Relaxed structures: Ia-3 Lu2O3(100) on P-421m AgYTe2(001)

1 cell of Lu2O3(100) on 2 of AgYTe2(001), with [010] along [110]; the film is strained by −1.6% and −1.6% in the plane and +1.7% along its normal. The learned potential PET-MAD placed the film on the substrate, for up to three pairs of terminations. DFT then relaxed up to 6 Å on each side of the interface, with the rest of the substrate held and the rest of the film rigid, and the same atoms of each slab alone.

The interface (20 Ag, 64 Lu, 96 O, 40 Te and 20 Y atoms), relaxed in r2SCAN+rVV10:
240
Lattice="7.1244 7.1244 0 -7.1244 7.1244 0 0 0 60.48" pbc="T T F"
Te -2.014 5.587 7.635
Te 5.11 5.587 7.635
Te -5.106 8.677 7.637
Te 2.019 8.677 7.637
Y -0.002 3.567 8.495
Y -0.002 10.691 8.495
Ag 0.001 0.004 8.997
Ag -3.565 3.57 8.99
Ag 3.559 3.57 8.99
Ag 0.001 7.128 8.997
Y -3.561 7.126 9.801
Y 3.564 7.126 9.801
Te -1.515 2.054 10.465
Te 1.514 5.077 10.466
Te -1.515 9.178 10.465
Te 1.514 12.202 10.466
Te -2.12 5.682 12.332
Te 5.004 5.682 12.332
Te -5.004 8.566 12.332
Te 2.12 8.566 12.332
Y 0 3.562 12.719
Y 0 10.687 12.719
Ag 0 0 13.656
Ag -3.562 3.562 13.656
Ag 3.562 3.562 13.656
Ag 0 7.124 13.656
Y -3.562 7.124 14.594
Y 3.562 7.124 14.594
Te -1.442 2.12 14.98
Te 1.442 5.004 14.98
Te -1.442 9.245 14.98
Te 1.442 12.129 14.98
Te -2.12 5.682 16.966
Te 5.004 5.682 16.966
Te -5.004 8.566 16.966
Te 2.12 8.566 16.966
Y 0 3.562 17.353
Y 0 10.687 17.353
Ag 0 0 18.29
Ag -3.562 3.562 18.29
Ag 3.562 3.562 18.29
Ag 0 7.124 18.29
Y -3.562 7.124 19.227
Y 3.562 7.124 19.227
Te -1.442 2.12 19.614
Te 1.442 5.004 19.614
Te -1.442 9.245 19.614
Te 1.442 12.129 19.614
Te -2.12 5.682 21.6
Te 5.004 5.682 21.6
Te -5.004 8.566 21.6
Te 2.12 8.566 21.6
Y 0 3.562 21.986
Y 0 10.687 21.986
Ag 0 0 22.924
Ag -3.562 3.562 22.924
Ag 3.562 3.562 22.924
Ag 0 7.124 22.924
Y -3.562 7.124 23.861
Y 3.562 7.124 23.861
Te -1.419 2.092 24.226
Te 1.446 12.16 24.215
Te 1.443 4.975 24.277
Te -1.433 9.237 24.259
Te -1.957 5.547 25.972
Te 5.013 5.672 26.167
Te 2.165 8.696 26.194
Te -4.951 8.598 26.272
Y -0.039 3.401 26.65
Y 0.016 10.76 26.586
Ag -3.494 3.626 27.322
Ag 7.027 7.162 27.43
Ag -3.382 10.672 27.448
Y -2.878 7.244 28.111
Ag 0.527 7.614 28.086
Te 1.641 12.466 28.778
Te -1.698 1.786 28.932
Te 1.418 5 28.885
Te -1.264 9.585 29.11
O -2.069 6.256 29.753
Y 3.214 6.917 30.724
Lu 0.27 2.83 30.955
Lu -3.619 5.739 31.063
Lu -0.422 6.493 31.132
Lu -0.105 13.46 31.205
O 4.886 6.207 31.829
O -0.438 4.4 32.015
O -5.243 6.632 32.023
O -0.167 8.368 32.073
O 3.3 8.475 32.066
O -0.298 1.139 32.233
O 1.937 2.865 32.168
O 1.628 6.308 32.188
O -3.721 4.205 32.35
O -2.128 6.499 32.488
O -0.078 11.91 32.545
Lu 1.57 8.29 33.3
Lu 1.376 4.519 33.424
Lu 4.906 8.044 33.355
Lu -5.496 8.259 33.44
Lu -2.003 4.596 33.542
Lu -1.656 8.316 33.526
Lu -1.948 11.92 33.468
Lu 1.782 11.998 33.551
O -1.839 2.654 34.5
O 3.214 4.801 34.47
O -3.588 8.143 34.486
O 1.47 10.141 34.508
O 5.477 6.401 34.748
O -1.736 10.178 34.73
O -0.25 4.995 34.808
O -5.862 6.573 34.824
O -0.102 7.878 34.827
O 3.186 7.969 34.825
O 1.372 2.743 34.906
O -3.592 4.868 35.015
Lu -3.754 10.022 35.684
Lu 3.36 9.957 35.71
Lu 3.588 6.246 36.041
Lu 0.033 9.774 36.041
Lu -0.405 3.122 36.055
Lu -3.999 6.69 36.062
Lu -0.194 6.437 36.408
Lu -0.19 13.592 36.394
O -0.018 1.352 37.184
O -2.215 6.277 37.182
O 1.821 6.629 37.183
O -0.377 11.554 37.183
O -2.31 2.974 37.288
O 3.433 4.349 37.29
O -3.826 8.557 37.291
O 1.915 9.932 37.287
O -0.032 4.573 37.607
O -5.45 6.285 37.608
O 5.056 6.623 37.608
O -0.359 8.333 37.607
Lu -1.978 4.673 38.643
Lu 1.819 4.916 38.644
Lu -2.211 7.99 38.643
Lu -5.54 8.235 38.642
Lu 1.585 8.234 38.643
Lu 5.381 8.479 38.641
Lu 1.35 11.553 38.641
Lu -1.978 11.796 38.642
O 1.498 3.061 39.677
O -3.923 4.771 39.678
O 3.53 8.133 39.678
O -1.887 9.846 39.679
O -0.127 0.788 39.994
O -1.647 6.371 39.999
O 1.254 6.535 39.998
O -0.266 12.12 39.993
O -1.74 3.067 40.103
O 3.544 4.914 40.101
O -3.94 7.992 40.101
O 1.349 9.84 40.103
Lu -3.758 10.016 40.903
Lu 3.366 10.014 40.909
Lu 0.04 2.658 41.244
Lu -3.524 6.221 41.249
Lu 3.13 6.685 41.249
Lu -0.433 10.248 41.245
Lu -0.196 6.454 41.591
Lu -0.197 13.578 41.584
O -0.377 4.43 42.392
O 4.909 6.277 42.391
O -5.304 6.629 42.392
O -0.018 8.476 42.393
O 1.915 2.807 42.496
O -3.691 4.349 42.499
O 3.298 8.557 42.5
O -2.31 10.098 42.496
O -0.359 1.209 42.815
O 1.675 6.285 42.816
O -2.068 6.623 42.816
O -0.032 11.697 42.816
Lu 1.35 4.428 43.85
Lu -1.978 4.671 43.85
Lu 4.913 7.99 43.852
Lu -5.539 8.234 43.852
Lu 1.585 8.235 43.85
Lu -1.743 8.479 43.85
Lu -1.978 11.797 43.852
Lu 1.819 12.04 43.853
O -1.887 2.721 44.887
O 3.202 4.771 44.887
O -3.594 8.133 44.887
O 1.498 10.185 44.886
O -0.266 4.995 45.202
O 5.478 6.371 45.207
O -5.87 6.536 45.207
O -0.127 7.912 45.203
O 1.349 2.716 45.312
O -3.58 4.914 45.31
O 3.184 7.992 45.31
O -1.74 10.191 45.312
Lu -3.765 10.026 46.133
Lu 3.357 10.005 46.146
Lu -0.419 3.075 46.475
Lu 3.589 6.229 46.488
Lu -4 6.678 46.467
Lu 0.036 9.8 46.485
Lu -0.181 6.439 46.81
Lu -0.19 13.633 46.834
O 1.816 6.643 47.644
O -0.4 11.584 47.61
O 0.042 1.372 47.657
O -2.302 2.943 47.715
O 3.451 4.352 47.736
O -2.2 6.262 47.705
O -3.834 8.552 47.673
O 1.899 9.927 47.788
O -0.032 4.557 48.019
O -5.414 6.221 47.995
O 5.003 6.699 48.037
O -0.351 8.315 48.077
Lu -1.993 4.514 49.015
Lu -2.33 8.044 48.968
Lu 1.79 4.748 49.107
Lu 1.531 8.21 49.119
Lu 1.32 11.616 49.134
Lu -1.943 11.926 49.106
Lu -5.557 8.089 49.323
Lu 5.548 8.419 49.289
O -3.884 4.627 50.031
O -1.913 9.861 50.013
O 1.698 2.947 50.111
O -0.119 0.393 50.297
O 1.222 6.458 50.464
O -3.716 7.835 50.518
O 3.572 8.112 50.464
O -0.287 11.975 50.469
O -1.733 3.103 50.555
O 3.563 4.941 50.596
O 1.362 9.688 50.805
Lu 3.458 10.144 51.241
Lu -3.644 9.805 51.314
Lu 2.885 6.523 51.566
Lu -0.582 10.327 51.583
O -2.235 10.242 52.788

The strained slab of Ia-3 Lu2O3(100) alone (64 Lu and 96 O atoms), relaxed in r2SCAN+rVV10:
160
Lattice="7.1244 7.1244 0 -7.1244 7.1244 0 0 0 38.4" pbc="T T F"
O -1.847 6.537 7.777
O -5.602 7.579 8.539
Lu -3.517 6.671 8.857
Lu 0.667 2.471 9.024
Lu -0.35 6.553 9.218
Lu -0.289 13.619 9.219
O -0.316 4.231 9.78
O -4.009 5.022 9.886
O 4.898 6.408 9.908
O -0.196 8.554 10.016
O 2.133 2.816 10.29
O -0.26 1.175 10.37
O 1.502 6.408 10.396
O -2.02 6.552 10.496
O -0.029 12.082 10.456
O 3.413 9.53 10.659
Lu -2.187 4.374 11.111
Lu 1.624 8.382 11.212
Lu 4.794 8.101 11.318
Lu 1.327 4.603 11.398
Lu -1.982 12.015 11.413
Lu -1.593 8.348 11.547
Lu 1.806 11.861 11.453
Lu -5.539 8.329 11.669
O 3.213 4.793 12.442
O -1.767 2.639 12.484
O -3.583 8.127 12.456
O 1.426 10.165 12.536
O -0.336 4.977 12.696
O -5.827 6.484 12.713
O -1.719 10.222 12.688
O -3.546 4.826 12.793
O 5.478 6.413 12.75
O -0.042 7.907 12.796
O 3.152 7.933 12.814
O 1.395 2.749 12.968
Lu 3.385 9.939 13.607
Lu -3.697 10.046 13.662
Lu -0.437 3.15 14.007
Lu 3.594 6.241 14.001
Lu -3.952 6.613 13.993
Lu 0.037 9.771 14.029
Lu -0.179 6.414 14.313
Lu -0.19 13.578 14.347
O -0.006 1.343 15.139
O -2.203 6.268 15.136
O 1.833 6.62 15.137
O -0.365 11.545 15.137
O -2.298 2.965 15.242
O 3.445 4.34 15.245
O -3.814 8.548 15.245
O 1.927 9.923 15.242
O -0.021 4.564 15.562
O -5.438 6.276 15.562
O 5.068 6.614 15.562
O -0.348 8.324 15.561
Lu -1.966 4.664 16.598
Lu 1.831 4.907 16.599
Lu -2.199 7.981 16.598
Lu -5.528 8.226 16.596
Lu 1.597 8.225 16.598
Lu 5.393 8.47 16.596
Lu 1.362 11.544 16.596
Lu -1.966 11.787 16.596
O 1.51 3.051 17.632
O -3.911 4.762 17.633
O 3.542 8.124 17.632
O -1.875 9.837 17.633
O -0.115 0.779 17.948
O -0.254 12.111 17.948
O -1.635 6.362 17.953
O 1.266 6.527 17.953
O -1.728 3.058 18.057
O 3.556 4.905 18.056
O -3.928 7.983 18.056
O 1.36 9.831 18.058
Lu -3.746 10.007 18.857
Lu 3.378 10.005 18.864
Lu 0.052 2.649 19.198
Lu -3.512 6.212 19.204
Lu 3.142 6.676 19.204
Lu -0.421 10.238 19.2
Lu -0.185 6.445 19.546
Lu -0.185 13.569 19.539
O -0.365 4.421 20.346
O 4.921 6.268 20.345
O -5.292 6.62 20.346
O -0.006 8.467 20.348
O 1.927 2.798 20.451
O -3.679 4.34 20.454
O 3.31 8.548 20.454
O -2.298 10.089 20.451
O -0.348 1.2 20.77
O 1.686 6.276 20.771
O -2.056 6.614 20.771
O -0.021 11.688 20.771
Lu 1.362 4.419 21.804
Lu -1.966 4.662 21.805
Lu 4.925 7.981 21.807
Lu -5.527 8.225 21.806
Lu 1.597 8.226 21.805
Lu -1.731 8.47 21.805
Lu -1.966 11.788 21.806
Lu 1.831 12.031 21.807
O -1.875 2.712 22.842
O 3.214 4.762 22.841
O -3.582 8.124 22.841
O 1.51 10.176 22.841
O -0.254 4.986 23.156
O 5.489 6.362 23.162
O -5.859 6.527 23.162
O -0.115 7.903 23.157
O 1.36 2.707 23.267
O -3.568 4.905 23.265
O 3.196 7.983 23.265
O -1.728 10.182 23.266
Lu -3.753 10.017 24.088
Lu 3.369 9.996 24.101
Lu -0.408 3.066 24.43
Lu 3.601 6.22 24.443
Lu -3.988 6.669 24.422
Lu 0.048 9.791 24.44
Lu -0.169 6.43 24.764
Lu -0.178 13.624 24.789
O 0.053 1.363 25.612
O 1.828 6.634 25.599
O -3.822 8.543 25.628
O -0.388 11.575 25.565
O -2.29 2.934 25.67
O 3.463 4.343 25.69
O -2.188 6.253 25.659
O 1.91 9.918 25.742
O -0.02 4.548 25.973
O -5.402 6.212 25.95
O 5.014 6.69 25.991
O -0.339 8.306 26.031
Lu -2.318 8.035 26.923
Lu -1.982 4.505 26.969
Lu 1.802 4.739 27.061
Lu 1.543 8.201 27.073
Lu 1.332 11.607 27.088
Lu -1.931 11.917 27.06
Lu 5.56 8.41 27.244
Lu -5.546 8.08 27.278
O -3.873 4.618 27.986
O -1.901 9.852 27.967
O 1.71 2.938 28.066
O -0.107 0.384 28.251
O 1.234 6.449 28.418
O 3.584 8.103 28.419
O -0.275 11.966 28.424
O -1.721 3.094 28.509
O -3.704 7.826 28.473
O 3.575 4.931 28.55
O 1.373 9.68 28.759
Lu 3.47 10.135 29.195
Lu -3.632 9.796 29.268
Lu 2.896 6.514 29.52
Lu -0.57 10.318 29.538
O -2.224 10.233 30.742

The strained slab of Ia-3 Lu2O3(100) alone (64 Lu and 96 O atoms), relaxed in r2SCAN+rVV10:
160
Lattice="7.1244 7.1244 0 -7.1244 7.1244 0 0 0 38.4" pbc="T T F"
O -1.811 3.904 7.717
O 1.968 10.805 7.717
Lu -3.484 3.792 8.893
Lu -0.278 4.208 8.918
Lu 0.436 10.5 8.918
Lu 3.641 3.792 9.317
O 1.565 3.439 9.771
O -1.407 11.271 9.769
O -3.459 5.767 10.031
O 3.617 8.941 10.031
O 0.016 5.908 10.05
O 0.141 8.8 10.05
O -1.523 3.738 10.508
O 3.466 5.397 10.517
O -3.308 9.312 10.516
O 1.681 10.97 10.508
Lu -1.735 5.731 11.262
Lu 1.893 8.976 11.262
Lu 1.535 5.375 11.383
Lu -1.377 9.332 11.383
Lu 1.934 2.124 11.47
Lu 5.349 5.459 11.469
Lu -4.896 5.579 11.489
Lu 5.054 9.129 11.489
O -0.047 2.083 12.415
O 0.205 12.625 12.415
O 1.964 7.127 12.463
O -1.805 7.58 12.463
O 5.177 7.223 12.703
O -5.018 7.484 12.703
O 2.171 3.716 12.756
O -3.333 5.231 12.812
O 3.492 9.476 12.812
O -2.013 10.992 12.756
O -0.128 5.35 12.865
O 0.286 9.357 12.865
Lu 0.079 0.229 13.599
Lu 0.079 7.354 13.654
Lu 0.291 3.576 13.988
Lu -3.236 7.12 13.986
Lu 3.395 7.587 13.986
Lu -0.133 11.131 13.987
Lu -3.483 3.791 14.378
Lu 3.641 3.792 14.355
O -1.465 3.967 15.136
O 3.821 5.815 15.137
O -3.662 8.893 15.136
O 1.623 10.74 15.135
O 0.148 1.687 15.244
O -1.371 7.27 15.241
O 1.529 7.437 15.241
O 0.012 13.02 15.244
O 1.77 3.961 15.561
O -3.645 5.671 15.56
O 3.806 9.036 15.561
O -1.611 10.747 15.561
Lu 1.861 2.01 16.595
Lu -1.467 2.254 16.597
Lu -1.701 5.572 16.596
Lu 5.423 5.573 16.595
Lu 2.095 5.817 16.595
Lu -1.935 8.891 16.594
Lu 1.861 9.135 16.596
Lu 1.627 12.453 16.596
O 0.245 5.472 17.631
O -5.173 7.184 17.632
O 5.337 7.523 17.631
O -0.084 9.234 17.631
O 3.711 5.25 17.947
O -3.552 9.458 17.946
O -2.032 3.874 17.951
O 2.192 10.834 17.952
O 0.259 2.252 18.055
O -1.937 7.179 18.057
O 2.098 7.53 18.056
O -0.102 12.455 18.055
Lu 0.08 0.23 18.856
Lu 0.08 7.353 18.863
Lu -0.156 4.024 19.202
Lu 3.879 7.121 19.197
Lu -3.719 7.586 19.198
Lu 0.315 10.684 19.202
Lu -3.482 3.792 19.545
Lu 3.642 3.792 19.538
O 1.623 3.615 20.344
O -3.304 5.815 20.346
O 3.462 8.893 20.345
O -1.465 11.092 20.345
O 5.754 7.27 20.45
O -5.596 7.437 20.45
O 0.012 5.895 20.453
O 0.148 8.812 20.453
O -1.611 3.623 20.77
O 3.479 5.671 20.769
O -3.318 9.036 20.77
O 1.77 11.086 20.77
Lu 1.861 2.011 21.805
Lu 1.627 5.329 21.805
Lu -1.701 5.573 21.804
Lu 5.424 5.572 21.805
Lu -5.029 5.818 21.804
Lu 5.189 8.891 21.803
Lu 1.861 9.134 21.804
Lu -1.467 9.379 21.806
O -0.084 2.11 22.84
O 1.952 7.184 22.841
O -1.788 7.523 22.84
O 0.245 12.596 22.84
O 2.192 3.71 23.161
O -3.413 5.251 23.156
O 3.572 9.458 23.155
O -2.032 10.998 23.16
O -0.102 5.331 23.263
O 5.187 7.179 23.266
O -5.026 7.53 23.265
O 0.259 9.376 23.263
Lu 0.079 0.23 24.05
Lu 0.079 7.354 24.079
Lu 0.315 3.562 24.433
Lu -3.271 7.149 24.437
Lu 3.43 7.56 24.439
Lu -0.159 11.146 24.432
Lu -3.483 3.794 24.808
Lu 3.64 3.792 24.76
O 0.226 1.667 25.625
O 3.863 5.791 25.576
O -3.706 8.917 25.577
O -0.07 13.042 25.625
O -1.455 3.929 25.72
O -1.389 7.276 25.694
O 1.546 7.432 25.694
O 1.614 10.782 25.72
O 1.745 4.038 25.964
O -3.618 5.651 26.011
O 3.776 9.061 26.011
O -1.588 10.672 25.965
Lu -1.345 2.021 26.962
Lu -1.638 5.665 26.991
Lu 1.793 9.046 26.99
Lu 1.498 12.689 26.961
Lu 2.185 5.768 27.086
Lu -2.033 8.94 27.086
Lu 1.817 2.195 27.203
Lu -1.666 12.513 27.202
O -5.082 7.31 27.946
O 5.237 7.398 27.942
O 0.251 5.706 27.971
O -0.095 9.01 27.966
O 0.087 2.216 28.448
O 3.696 5.2 28.432
O -3.545 9.503 28.433
O 0.065 12.499 28.446
O -2.004 7.008 28.692
O 2.164 7.715 28.698
Lu 0.077 7.36 29.147
Lu 3.995 6.934 29.543
Lu -3.844 7.773 29.545
Lu 0.075 0.235 29.611
O 5.503 7.252 30.785
O -5.352 7.466 30.785
